Relaxed structures: amorphous Ge33Te34Se33

A learned potential made each cell by melting and quenching, and DFT then relaxed it at 0 K.

A cell of the glass, with its volume free (33 Ge, 33 Se and 34 Te atoms), relaxed in r2SCAN+rVV10:
100
Lattice="14.6929 0 0 0 14.6929 0 0 0 14.6929" pbc="T T T"
Ge 9.102 3.737 0.152
Te 7.121 0.358 0.464
Se 1.268 4.477 0.589
Te 2.534 11.285 0.659
Se 4.939 13.763 0.737
Te 1.045 0.209 0.919
Se 9.561 9.208 0.979
Te 0.24 7.809 1.279
Te 5.486 9.172 1.504
Te 12.711 11.841 1.547
Ge 0.225 10.364 1.566
Se 12.692 2.778 1.728
Se 7.075 5.749 1.813
Se 11.28 6.59 1.942
Ge 7.714 7.978 2.01
Se 3.996 2.72 2.17
Se 8.182 11.903 2.338
Ge 1.468 2.709 2.363
Ge 4.252 0.449 2.557
Te 8.529 3.5 2.715
Ge 7.906 14.208 2.769
Ge 12.316 4.751 3.016
Te 9.876 0.945 3.476
Te 3.13 6.105 3.52
Se 2.603 13.933 3.767
Ge 0.95 7.677 3.87
Te 1.155 10.752 4.011
Se 6.047 0.223 4.296
Se 14.25 5.356 4.351
Ge 7.585 10.908 4.409
Te 8.294 8.415 4.501
Se 12.202 8.769 4.467
Te 4.991 10.762 4.667
Te 10.619 4.978 5.135
Ge 4.434 13.246 5.153
Te 4.857 6.88 5.524
Ge 13.738 10.263 5.496
Ge 12.671 6.716 5.619
Se 12.077 0.958 5.89
Se 0.971 1.995 5.914
Se 12.711 12.368 5.912
Se 8.711 12.157 6.018
Te 4.791 3.155 6.626
Ge 11.162 2.916 6.859
Se 2.259 9.124 7.171
Ge 13.881 1.497 7.374
Se 1.377 5.393 7.356
Ge 2.331 3.209 7.45
Ge 3.162 6.92 7.544
Se 8.973 2.424 7.599
Ge 14.619 9.297 7.579
Te 3.677 13.905 7.623
Ge 8.396 10.617 7.859
Te 9.337 6.425 8.063
Te 13.284 7.136 8.138
Se 10.642 9.825 8.222
Te 5.538 1.091 8.314
Ge 13.048 12.584 8.268
Te 6.566 8.785 8.381
Se 12.838 3.401 8.455
Te 5.023 11.174 8.618
Se 14.435 14.445 8.888
Ge 8.75 4.189 9.184
Se 14.34 10.864 9.319
Se 1.856 2.248 9.543
Te 7.407 12.393 9.501
Te 10.868 12.501 9.741
Se 6.478 3.918 9.906
Te 4.375 7.045 9.864
Ge 10.787 7.926 9.859
Se 11.187 0.262 10.59
Ge 3.012 4.065 10.783
Se 9.841 3.663 11.243
Se 0.987 5.491 11.414
Te 7.16 0.371 11.634
Te 8.709 8.975 11.625
Te 2.631 13.401 11.625
Ge 2.455 7.295 11.711
Ge 7.609 2.921 11.76
Se 1.192 9.33 11.867
Te 5.195 10.438 12.263
Ge 9.651 14.622 12.336
Te 14.189 1.865 12.535
Te 13.951 12.594 12.47
Te 7.229 6.828 12.6
Ge 2.703 10.992 12.783
Te 3.719 2.556 12.915
Ge 1.892 0.78 13.196
Se 12.641 5.296 13.243
Se 12.406 9.108 13.176
Te 9.538 12.248 13.491
Ge 10.244 8.172 13.651
Ge 5.383 8.317 13.75
Ge 12.043 11.401 13.718
Se 6.914 3.848 13.841
Se 3.558 6.806 13.761
Te 10.455 1.508 14.262
Ge 13.316 14.504 14.295
Ge 13.904 3.704 14.499
Ge 10.637 5.767 14.463

A cell of the glass, with its volume free (33 Ge, 33 Se and 34 Te atoms), relaxed in r2SCAN+rVV10:
100
Lattice="14.7915 0 0 0 14.7915 0 0 0 14.7915" pbc="T T T"
Te 0.912 11.83 0.044
Te 4.003 8.459 0.225
Ge 13.561 10.448 0.618
Ge 7.976 0.468 0.807
Te 11.733 6.971 1.047
Ge 10.502 12.472 0.974
Se 0.648 4.166 1.081
Se 0.314 0.565 1.204
Te 4.036 2.389 1.166
Ge 11.291 1.616 1.895
Te 8.757 10.892 2.118
Se 8.974 2.11 2.178
Ge 1.647 2.285 2.187
Ge 2.543 9.407 2.248
Se 6.582 13.879 2.162
Te 6.428 5.341 2.321
Te 8.88 6.481 2.617
Te 11.948 13.934 2.555
Ge 4.877 0.607 2.848
Se 12.828 10.517 2.841
Te 0.742 7.391 2.959
Se 3.129 13.81 3.259
Te 12.415 3.407 3.422
Te 4.63 9.193 3.993
Ge 0.116 10.141 4.183
Ge 5.475 6.722 4.282
Se 1.369 2.28 4.56
Se 5.409 1.938 4.736
Se 3.751 5.186 4.831
Te 9.216 11.279 4.841
Ge 1.948 0.017 5.065
Ge 9.227 5.669 5.08
Ge 1.989 6.708 5.097
Te 14.765 13.1 5.117
Ge 8.314 13.793 5.243
Te 11.496 6.888 5.47
Ge 11.439 2.619 5.688
Te 8.928 3.163 5.791
Se 5.957 12.938 5.753
Se 11.874 0.294 5.924
Se 13.296 9.94 6.139
Te 7.161 6.68 6.333
Ge 5.177 0.235 6.368
Se 0.633 5.413 6.55
Te 2.31 8.895 6.597
Se 2.945 0.052 7.201
Se 12.814 3.674 7.315
Ge 14.228 11.759 7.335
Te 9.172 12.859 7.728
Ge 4.688 7.886 7.834
Te 6.44 9.894 7.999
Ge 11.297 6.979 8.06
Ge 0.772 7.223 8.083
Ge 12.442 0.129 8.233
Se 6.379 1.058 8.241
Se 9.973 8.929 8.402
Se 12.327 12.566 8.577
Ge 7.028 13.645 8.896
Se 14.615 0.822 8.991
Te 3.114 4.24 8.998
Te 1.238 10.948 9.103
Te 9.768 5.239 9.221
Ge 11.51 3.32 9.259
Se 10.624 1.123 9.445
Te 13.443 7.189 9.521
Te 5.393 11.724 9.793
Ge 2.294 6.524 9.914
Se 4.009 8.128 10.152
Se 6.944 4.113 10.483
Ge 9.619 9.029 10.737
Se 9.633 11.359 11.013
Se 12.994 3.632 11.074
Ge 4.62 3.929 11.083
Te 14.2 10.426 11.057
Te 4.085 1.312 11.229
Ge 13.923 1.419 11.214
Se 7.899 14.251 11.167
Se 1.943 13.49 11.445
Te 7.205 8.232 11.656
Se 11.314 7.93 11.983
Ge 7.417 11.838 12.019
Te 1.385 6.192 12.335
Ge 7.139 5.571 12.355
Ge 0.04 12.589 12.447
Ge 6.033 0.23 12.558
Se 0.906 2.351 12.576
Te 12.798 14.239 12.573
Te 4.622 5.515 13.18
Te 1.975 8.855 13.154
Ge 2.767 0.036 13.408
Se 9.095 5.118 13.603
Se 4.972 13.259 13.558
Ge 10.049 7.31 13.916
Se 6.985 1.899 13.97
Se 11.745 11.257 14.08
Se 9.361 13.914 14.224
Te 11.842 2.643 14.347
Te 8.078 9.016 14.285
Te 13.98 8.004 14.537
Ge 14.415 2.391 14.631

A cell of the glass, with its volume free (33 Ge, 33 Se and 34 Te atoms), relaxed in r2SCAN+rVV10:
100
Lattice="14.7118 0 0 0 14.7118 0 0 0 14.7118" pbc="T T T"
Te 7.731 0.053 0.056
Se 1.123 7.204 0.128
Te 11.72 6.876 0.381
Ge 13.87 8.495 0.476
Se 9.286 4.037 0.596
Se 2.153 11.042 0.564
Se 5.891 11.155 0.739
Se 13.832 13.121 0.667
Ge 13.35 4.628 0.753
Ge 2.747 8.784 1.045
Te 10.464 10.902 1.026
Se 2.132 3.544 1.136
Se 5.886 3.709 1.155
Se 2.625 14.456 1.246
Ge 0.352 11.583 2
Te 10.853 13.549 2.367
Te 6.454 14.344 2.481
Se 13.808 9.629 2.594
Se 14.321 1.532 2.662
Ge 6.311 10.377 2.94
Se 12.703 4.836 3.172
Se 6.454 7.986 3.154
Se 2.88 8.26 3.318
Ge 1.589 0.282 3.37
Ge 8.552 13.142 3.487
Te 10.611 1.621 3.636
Ge 0.612 7.297 3.632
Se 8.526 10.77 3.663
Ge 14.388 3.442 4.069
Te 4.567 11.669 4.253
Te 0.746 12.708 4.292
Te 1.969 4.802 4.354
Se 8.745 5.322 4.411
Se 11.343 8.079 4.585
Te 2.899 1.289 5.247
Se 6.744 2.273 5.204
Ge 8.869 1.21 5.546
Ge 6.18 8 5.516
Ge 12.313 0.649 5.66
Ge 11.247 3.817 5.767
Se 8.519 13.605 5.818
Ge 9.763 6.885 5.896
Se 5.232 5.78 6.011
Ge 7.268 4.428 6.07
Te 0.581 8.783 6.053
Te 11.928 11.474 6.154
Se 13.592 2.82 6.259
Te 4.298 9.676 6.295
Ge 12.569 8.965 6.478
Se 8.147 8.388 6.839
Te 1.793 4.687 7.097
Se 11.004 5.671 7.492
Te 10.439 1.771 7.56
Ge 1.728 7.177 7.925
Te 3.259 13.658 7.892
Se 7.774 4.499 8.309
Se 3.881 7.929 8.6
Te 6.792 0.521 8.716
Te 4.599 2.228 8.663
Ge 5.33 5.583 8.736
Ge 12.103 12.109 8.675
Te 6.443 10.795 8.841
Te 1.665 11.506 8.782
Te 11.818 8.172 8.854
Te 13.345 14.389 9.067
Se 9.774 12.095 9.223
Se 1.108 2.271 9.455
Ge 5.337 13.027 9.47
Te 13.406 10.209 9.878
Ge 2.869 0.674 10.23
Te 0.563 6.746 10.172
Se 12.438 3.217 10.4
Te 7.19 7.251 10.474
Te 0.496 13.142 10.667
Ge 2.484 4.968 10.805
Ge 6.73 9.748 11.226
Ge 7.036 0.597 11.36
Ge 14.532 2.824 11.397
Ge 9.785 12.516 11.58
Se 9.297 0.174 11.879
Te 6.905 3.162 11.944
Ge 10.794 4.122 12.021
Te 4.25 9.865 12.142
Te 5.433 13.389 12.087
Se 12.001 13.007 12.33
Te 11.889 6.629 12.357
Se 0.806 4.567 12.609
Ge 6.703 6.045 12.883
Te 8.625 10.598 12.948
Se 3.727 1.918 13.047
Te 3.972 6.129 13.054
Te 14.369 1 13.267
Se 13.691 9.844 13.282
Ge 12.387 11.608 14.2
Te 11.416 2.83 14.433
Ge 4.006 3.873 14.397
Ge 7.51 2.68 14.458
Se 7.029 7.911 14.454
Ge 4.98 9.148 14.539
Ge 1.913 1.531 14.572

A cell of the glass, with its volume free (33 Ge, 33 Se and 34 Te atoms), relaxed in r2SCAN+rVV10:
100
Lattice="14.6427 0 0 0 14.6427 0 0 0 14.6427" pbc="T T T"
Se 4.826 7.163 0.123
Ge 4.277 12.406 0.116
Ge 7.128 10.388 0.21
Ge 7.683 14.035 0.157
Te 4.49 2.965 0.278
Ge 2.51 7.141 0.695
Se 7.816 4.974 0.984
Ge 0.838 13.308 0.999
Se 1.484 0.967 1.114
Se 13.609 9.304 1.169
Se 13.109 12.99 1.174
Se 9.006 1.376 1.45
Se 12.771 2.792 1.528
Te 1.886 4.684 1.469
Se 4.869 10.521 1.531
Se 8.308 12.092 1.735
Te 5.079 14.29 1.749
Ge 13.897 6.88 1.798
Ge 9.979 8.627 2.164
Ge 6.161 3.846 2.272
Se 7.629 8.34 2.474
Ge 0.591 9.864 2.74
Se 2.389 8.261 2.786
Te 11.398 6.57 3.084
Ge 6.163 12.118 3.089
Ge 13.408 0.956 3.235
Te 1.653 12.218 3.189
Te 7.365 1.988 3.725
Te 4.65 5.406 3.717
Se 10.738 10.262 3.715
Te 10.85 1.28 4.26
Ge 12.181 8.602 4.652
Se 14.599 2.52 4.834
Ge 7.371 8.123 4.873
Se 14.336 9.454 4.918
Ge 3.473 2.562 4.971
Se 5.118 8.901 5.115
Se 8.189 5.876 5.329
Se 2.76 0.029 5.484
Se 13.74 13.472 5.638
Ge 6.059 5.001 5.91
Ge 0.521 0.684 6.202
Ge 11.666 14.503 6.23
Te 5.956 2.413 6.287
Se 2.463 11.08 6.415
Te 10.171 12.382 6.435
Se 2.322 4.047 6.58
Se 8.351 9.462 6.583
Te 5.935 12.916 6.557
Te 10.297 3.582 6.68
Se 11.786 7.773 6.838
Ge 6.101 10.213 6.889
Te 1.482 7.51 7.262
Ge 3.234 13.194 7.521
Se 13.824 4.65 7.596
Se 5.377 6.119 7.852
Ge 13.743 8.374 8.117
Te 11.547 1.613 8.241
Ge 2.699 9.625 8.273
Se 13.816 10.768 8.347
Ge 3.592 4.629 8.507
Te 0.476 0.612 8.74
Ge 9.735 13.037 8.896
Te 8.536 0.664 9.011
Te 10.015 5 9.102
Ge 0.642 3.389 9.249
Te 5.156 9.581 9.23
Te 6.178 13.705 9.248
Ge 12.596 5.228 9.494
Te 4.587 2.469 9.608
Se 11.831 13.378 9.97
Te 2.109 6.132 10.081
Te 8.255 11.28 10.085
Te 10.37 9.402 10.231
Ge 12.335 11.087 10.219
Se 13.206 7.48 10.258
Te 1.561 10.488 10.464
Se 13.467 3.693 11.071
Te 6.45 5.186 11.614
Te 2.774 2.123 11.699
Te 7.542 7.653 11.979
Ge 2.409 4.685 12.246
Te 3.509 9.495 12.232
Te 13.564 11.081 12.517
Te 10.134 3.186 12.667
Se 13.335 0.693 12.81
Te 6.047 12.158 12.888
Te 1.292 7.93 13.149
Se 9.661 6.889 13.313
Se 10.075 13.544 13.292
Se 6.393 1.958 13.414
Ge 4.542 5.226 13.412
Ge 12.394 13.149 13.544
Ge 0.529 4.287 13.817
Te 13.263 6.055 13.944
Se 2.027 12.261 13.858
Ge 11.105 1.236 14.298
Te 10.477 9.091 14.252
Ge 8.307 2.979 14.426
Ge 14.355 2.061 14.582

A cell of the glass, with its volume free (33 Ge, 33 Se and 34 Te atoms), relaxed in r2SCAN+rVV10:
100
Lattice="14.8965 0 0 0 14.8965 0 0 0 14.8965" pbc="T T T"
Se 14.535 10.035 0.147
Te 2.465 0.838 0.213
Ge 0.744 3.991 0.751
Te 9.237 3.491 0.937
Se 14.395 6.049 0.916
Te 6.422 10.153 1.015
Te 12.189 13.16 1.209
Ge 6.962 7.526 1.27
Ge 10.994 10.59 1.373
Se 11.633 2.826 1.498
Se 3.175 8.634 1.535
Te 4.744 6.51 2.201
Te 9.05 7.394 2.759
Te 1.964 3.653 3.001
Te 5.627 14.038 3.081
Te 9.618 14.741 3.093
Ge 14.028 6.658 3.164
Se 12.564 8.466 3.223
Te 1.016 13.695 3.168
Ge 8.98 4.755 3.266
Ge 13.74 12.227 3.26
Te 6.355 4.131 3.362
Ge 11.366 1.881 3.65
Ge 14.639 9.859 3.581
Se 9.874 10.744 3.567
Te 2.67 11.513 3.75
Se 13.602 1.2 4.278
Se 12.937 4.904 4.362
Te 7.388 0.701 4.507
Ge 14.753 3.3 4.48
Se 1.102 7.101 4.493
Ge 10.421 12.716 4.71
Te 5.941 10.079 4.849
Ge 4.8 12.402 4.922
Se 12.666 13.203 5.21
Se 3.67 1.522 5.376
Te 10.048 3.045 5.617
Ge 5.934 4.986 5.83
Se 3.65 5.586 5.813
Se 7.386 6.835 5.866
Se 14.108 10.195 6.021
Ge 14.836 8.012 6.375
Ge 2.942 3.451 6.586
Te 8.825 12.442 6.669
Se 0.58 3.432 6.778
Te 12.556 6.56 6.843
Se 4.982 13.266 7.137
Ge 3.293 0.028 7.24
Te 11.401 1.169 7.313
Te 4.735 9.554 7.439
Te 0.881 14.156 7.562
Se 6.453 3.612 7.705
Ge 6.758 7.991 7.831
Ge 12.811 4.018 8.2
Se 8.722 9.248 8.231
Ge 1.672 11.603 8.201
Ge 9.623 14.401 8.15
Te 1.417 7.92 8.507
Ge 4.255 3.209 8.613
Se 12.166 8.122 8.939
Se 7.716 0.643 8.994
Se 4.068 0.984 9.344
Se 10.741 4.469 9.609
Te 14.273 11.503 9.697
Se 14.423 5.141 9.82
Ge 14.289 8.964 9.783
Se 6.567 6.898 9.926
Ge 7.925 8.837 10.439
Ge 4.566 9.884 10.363
Te 10.604 13.429 10.378
Se 13.291 1.518 10.481
Te 3.628 4.816 10.527
Te 3.277 12.276 10.451
Ge 12.376 6.278 10.999
Ge 8.702 0.147 11.098
Ge 11.442 2.855 11.244
Se 6.723 10.658 11.299
Ge 14.582 3.339 11.452
Se 9.887 8.172 11.545
Ge 2.179 3.25 12.038
Se 14.452 7.908 11.999
Te 2.944 0.782 12.405
Se 9.571 1.995 12.366
Te 3.634 8.366 12.434
Ge 1.554 11.385 12.436
Te 6.697 14.31 12.538
Se 11.842 10.918 12.78
Se 0.037 13.47 12.972
Te 12.732 4.178 13.153
Ge 12.948 8.967 13.589
Ge 9.31 8.313 13.876
Te 2.552 4.871 14.011
Se 7.532 6.649 14.045
Ge 13.554 12.019 14.112
Ge 3.985 9.756 14.534
Te 8.712 11.053 14.469
Te 3.212 12.175 14.518
Se 11.509 7.366 14.55
Te 14.734 1.632 14.832
Te 8.134 13.975 14.815

A cell of the glass, with its volume free (33 Ge, 33 Se and 34 Te atoms), relaxed in r2SCAN+rVV10:
100
Lattice="14.6672 0 0 0 14.6672 0 0 0 14.6672" pbc="T T T"
Te 9.11 0.236 0.077
Se 2.15 6.963 0.091
Se 0.807 11.011 0.193
Te 11.347 6.132 0.445
Te 6.596 1.408 0.52
Ge 9.077 11.392 0.67
Se 0.289 2.513 0.938
Se 9.189 9 0.902
Ge 3.437 5.322 1.285
Ge 1.638 0.707 1.613
Te 10.486 2.076 1.58
Te 5.513 6.618 2.214
Te 1.591 8.493 2.372
Ge 1.421 11.905 2.379
Se 12.242 9.545 2.55
Se 0.114 13.864 2.637
Se 5.083 9.931 2.716
Te 4.095 12.284 2.717
Se 13.5 5.629 3.02
Se 3.427 1.181 3.08
Ge 8.027 8.444 3.062
Ge 9.223 12.103 3.051
Te 6.591 4.268 3.158
Se 2.23 4.457 3.152
Te 9.839 6.137 3.173
Se 11.353 13.207 3.25
Ge 12.062 7.41 3.634
Ge 10.089 0.581 3.657
Ge 0.997 6.367 3.741
Te 7.734 14.109 3.826
Se 8.859 10.26 4.517
Te 0.935 10.404 4.556
Ge 12.936 10.126 4.759
Ge 5.366 11.012 4.962
Ge 2.638 0.976 5.378
Se 10.974 1.952 5.425
Ge 6.986 4.93 5.666
Te 0.415 14.338 5.84
Se 12.443 8.088 5.883
Se 1.412 6.843 6.024
Se 4.505 14.331 6.031
Se 13.849 3.603 6.124
Te 9.057 6.364 6.105
Se 7.084 2.556 6.196
Te 12.02 12.098 6.198
Se 3.726 9.512 6.316
Se 5.082 6.036 6.558
Te 3.291 3.116 6.705
Ge 6.039 8.325 6.775
Ge 1.166 4.622 6.887
Ge 9.243 2.049 7.094
Te 9.386 14.203 7.683
Ge 2.732 11.205 7.923
Te 6.02 11.886 8.169
Ge 12.634 10.886 8.444
Ge 3.97 13.783 8.351
Te 0.789 0.092 8.535
Ge 13.37 3.576 8.478
Te 0.406 9.796 8.743
Se 11.512 4.962 9.012
Te 11.072 8.861 9.066
Ge 9.774 3.353 9.188
Se 0.586 4.887 9.194
Te 12.986 1.153 9.283
Ge 7.392 13.787 9.259
Te 5.754 1.162 9.367
Ge 3.181 6.885 9.391
Te 5.6 8.196 9.489
Te 7.641 4.635 9.995
Ge 3.98 10.239 9.982
Te 12.611 12.524 10.455
Te 4.089 4.972 11.107
Te 10.026 1.736 11.221
Ge 14.592 10.776 11.339
Se 8.431 13.119 11.289
Se 1.705 12.704 11.371
Te 2.333 8.505 11.454
Te 12.177 8.539 11.552
Ge 10.575 10.8 11.646
Se 4.667 11.726 11.754
Se 1.677 1.862 11.891
Se 8.159 9.358 11.901
Ge 7.765 2.896 11.985
Ge 6.981 11.417 12.165
Te 5.796 1.175 12.284
Se 12.992 3.38 12.51
Ge 2.182 4.018 12.745
Se 5.39 6.475 12.845
Te 9.445 6.177 13.089
Ge 14.464 1.727 13.386
Te 14.57 5.245 13.367
Ge 4.028 8.406 13.589
Ge 1.098 13.059 13.592
Se 13.623 14.191 13.578
Ge 7.519 8.004 13.876
Se 10.913 11.926 13.998
Te 7.873 4.01 14.33
Se 3.751 3.478 14.508
Te 6.675 12.024 14.648
Se 2.869 14.309 14.563
